Relaxed surfaces of MoWS4 (P-6m2)

Miller indices refer to the conventional cell with roughly a = 3.1 Å, c = 12.0 Å. A slab's termination, or an adsorbate's site, needn't be the most stable one. Unless it was free, the lattice is the bulk crystal's, which may come from another functional.

A (0001) slab (1 Mo, 4 S and 1 W atoms), relaxed in r2SCAN+rVV10 with the first 2 atoms held:
6
Lattice="3.1745 0 0 -1.5872 2.7492 0 0 0 24.1408" pbc="T T F"
S 1.587 0.916 10.491
S 0 1.833 13.661
S 1.587 0.916 7.37
W 0 0 8.931
Mo 0 0 15.216
S 0 1.833 16.771

A (11-28) slab (20 Mo, 80 S and 20 W atoms), relaxed in r2SCAN+rVV10 with the first 36 atoms held:
120
Lattice="10.9967 0 0 0 17.8681 0 0 0 25.907" pbc="T T F"
S 0.916 2.196 11.845
S 6.415 2.196 11.845
W 0 4.422 11.837
W 5.498 4.422 11.837
S 0.916 6.648 11.829
S 6.415 6.648 11.829
S 4.582 11.134 11.849
S 10.08 11.134 11.849
Mo 0 13.356 11.837
Mo 5.498 13.356 11.837
S 4.582 15.578 11.825
S 10.08 15.578 11.825
S 3.666 5.52 12.946
S 9.164 5.52 12.946
S 1.833 14.45 12.942
S 7.331 14.45 12.942
S 3.666 1.068 12.961
S 9.164 1.068 12.961
W 2.749 3.294 12.953
W 8.247 3.294 12.953
S 1.833 10.007 12.965
S 7.331 10.007 12.965
Mo 2.749 12.228 12.953
Mo 8.247 12.228 12.953
W 0 2.166 14.07
W 5.498 2.166 14.07
S 0.916 4.392 14.062
S 6.415 4.392 14.062
S 4.582 8.879 14.082
S 10.08 8.879 14.082
Mo 0 11.1 14.07
Mo 5.498 11.1 14.07
S 4.582 13.322 14.058
S 10.08 13.322 14.058
S 0.916 17.808 14.078
S 6.415 17.808 14.078
S 8.871 8.926 6.582
S 2.072 0.648 6.886
S 7.548 0.356 7.206
S 0.88 6.722 7.3
S 3.581 9.285 7.284
S 10.08 15.623 7.326
S 6.484 6.742 7.391
S 4.591 16.383 7.516
Mo 0.216 17.6 7.702
W 10.764 8.678 7.787
S 3.661 5.731 8.437
S 1.821 14.509 8.419
S 7.327 14.563 8.437
S 9.145 5.539 8.507
W 2.553 7.899 8.522
Mo 8.264 16.747 8.538
Mo 2.342 16.756 8.534
W 8.304 7.762 8.567
S 4.573 17.793 9.01
S 0.941 4.421 9.608
S 6.393 4.464 9.61
W 0.001 6.621 9.622
W 5.551 6.71 9.574
S 6.588 8.926 9.592
S 10.065 13.347 9.625
S 4.601 13.431 9.591
Mo 5.556 15.617 9.646
Mo 10.983 15.552 9.65
S 10.091 0.017 9.687
S 0.863 9.068 9.757
S 3.66 3.346 10.714
S 9.16 3.314 10.726
W 8.237 5.535 10.739
W 2.743 5.578 10.709
S 3.69 7.849 10.652
S 1.851 12.285 10.722
S 7.334 12.271 10.727
Mo 2.762 14.514 10.699
Mo 8.26 14.493 10.715
S 7.336 16.775 10.723
S 9.21 7.751 10.77
S 1.794 16.771 10.765
S 1.794 7.686 15.142
S 9.21 16.706 15.137
W 2.743 1.01 15.198
W 8.237 1.053 15.168
S 3.66 3.243 15.192
S 9.16 3.275 15.181
S 7.336 7.681 15.184
Mo 2.762 9.942 15.208
Mo 8.26 9.963 15.192
S 1.851 12.171 15.185
S 7.334 12.185 15.18
S 3.69 16.608 15.255
S 0.863 15.388 16.15
S 10.091 6.572 16.22
S 6.393 2.125 16.297
S 0.941 2.167 16.299
Mo 5.556 8.839 16.261
Mo 10.983 8.905 16.257
S 4.601 11.025 16.316
S 10.065 11.11 16.282
S 6.588 15.53 16.315
W 5.551 17.747 16.333
W 0.001 17.835 16.285
S 4.573 6.664 16.897
W 8.304 16.695 17.34
S 9.145 1.05 17.4
Mo 2.342 7.701 17.373
Mo 8.264 7.71 17.369
W 2.553 16.557 17.385
S 3.661 0.858 17.47
S 1.821 9.948 17.488
S 7.327 9.893 17.47
W 10.764 15.779 18.12
Mo 0.216 6.857 18.205
S 4.591 8.074 18.391
S 6.484 17.715 18.516
S 10.08 8.833 18.581
S 3.581 15.171 18.623
S 0.88 17.735 18.607
S 7.548 6.233 18.701
S 2.072 5.941 19.021
S 8.871 15.531 19.325

A (10-14) slab (12 Mo, 48 S and 12 W atoms), relaxed in r2SCAN+rVV10 with the first 26 atoms held:
72
Lattice="6.3489 0 0 0 16.7021 0 0 0 27.1552" pbc="T T F"
S 0 9.498 11.53
S 3.174 9.498 11.53
S 1.587 13.649 11.508
S 4.762 13.649 11.508
W 1.587 2.921 11.864
W 4.762 2.921 11.864
Mo 1.587 11.272 11.864
Mo 4.762 11.272 11.864
S 1.587 0.54 12.216
S 4.762 0.54 12.216
S 0 4.699 12.202
S 3.174 4.699 12.202
S 1.587 7.688 13.6
S 4.762 7.688 13.6
S 0 11.839 13.578
S 3.174 11.839 13.578
W 0 1.111 13.933
W 3.174 1.111 13.933
Mo 0 9.462 13.933
Mo 3.174 9.462 13.933
S 1.587 2.889 14.271
S 4.762 2.889 14.271
S 0 15.432 14.286
S 3.174 15.432 14.286
S 1.587 10.029 15.647
S 4.762 10.029 15.647
S 1.587 16.364 6.22
S 0 8.06 7.192
S 3.174 8.06 7.192
S 0.006 13.157 7.353
S 3.168 13.157 7.353
Mo 4.762 14.837 7.838
Mo 1.587 14.895 7.781
S 1.587 4.233 8.024
S 4.762 4.233 8.024
W 1.587 6.555 7.962
W 4.762 6.555 7.962
S 0.003 15.507 9.448
S 3.172 15.507 9.448
S 1.587 11.31 9.459
S 4.762 11.312 9.455
W 0 4.751 9.802
W 3.174 4.751 9.802
Mo 0.01 13.088 9.796
Mo 3.165 13.088 9.796
S 0 2.369 10.129
S 3.174 2.369 10.129
S 1.587 6.59 10.217
S 4.762 6.59 10.217
S 0 5.862 15.671
S 3.175 5.862 15.671
Mo 4.762 7.634 16.007
Mo 1.587 7.664 15.985
W 1.587 16.011 15.988
W 4.762 15.994 15.992
S 3.186 1.073 16.345
S 6.338 1.073 16.345
S 1.587 13.537 16.27
S 4.762 13.558 16.394
S 1.587 4.072 17.664
S 3.183 8.175 17.732
S 6.341 8.175 17.732
Mo 0.047 5.809 18.035
Mo 3.128 5.809 18.035
W 0.111 14.186 17.992
W 3.063 14.186 17.992
S 4.762 15.847 18.46
S 1.587 15.975 18.477
S 4.762 4.567 19.069
S 0.039 12.723 19.534
S 3.136 12.723 19.534
S 1.587 6.384 19.713

A (10-12) slab (10 Mo, 40 S and 10 W atoms), relaxed in r2SCAN+rVV10 with the first 20 atoms held:
60
Lattice="6.3489 0 0 0 13.7209 0 0 0 27.3339" pbc="T T F"
S 1.587 9.726 11.162
S 4.762 9.726 11.162
S 1.587 2.493 11.999
S 4.762 2.493 11.999
S 1.587 12.575 12.408
S 4.762 12.575 12.408
S 1.587 5.352 13.25
S 4.762 5.352 13.25
W 0 3.555 13.464
W 3.174 3.555 13.464
Mo 1.587 10.416 13.464
Mo 4.762 10.416 13.464
S 0 8.624 13.68
S 3.174 8.624 13.68
S 0 1.391 14.518
S 3.174 1.391 14.518
S 0 11.473 14.926
S 3.174 11.473 14.926
S 0 4.251 15.768
S 3.174 4.251 15.768
S 6.348 13.381 6.753
S 1.587 5.514 6.943
S 4.762 7.189 7.721
S 3.173 10.94 8.528
Mo 1.388 12.59 8.466
Mo 4.961 12.588 8.466
W 3.187 5.741 8.603
W 6.335 5.738 8.602
S 0.002 10.706 8.688
S 3.206 3.592 9.431
S 6.317 3.588 9.431
S 3.175 13.667 9.71
S 0 13.71 9.99
S 0.03 6.509 10.761
S 3.144 6.511 10.762
W 1.587 4.648 10.941
Mo 3.174 11.524 10.927
W 4.761 4.678 10.958
Mo 0 11.511 10.955
W 1.587 2.459 15.965
W 4.762 2.455 15.973
Mo 3.174 9.307 15.995
Mo 6.348 9.327 15.964
S 1.587 7.515 16.213
S 4.76 7.515 16.212
S 1.586 0.193 16.998
S 4.764 0.26 17.108
S 1.594 10.343 17.479
S 4.753 10.342 17.479
S 1.592 3.202 18.345
W 3.059 1.346 18.435
W 0.116 1.353 18.436
S 4.759 3.072 18.368
Mo 1.537 8.183 18.485
Mo 4.807 8.181 18.483
S 6.346 6.416 18.659
S 3.172 7.348 19.866
S 6.347 9.245 19.906
S 0.038 0.449 20.355
S 3.135 0.446 20.357
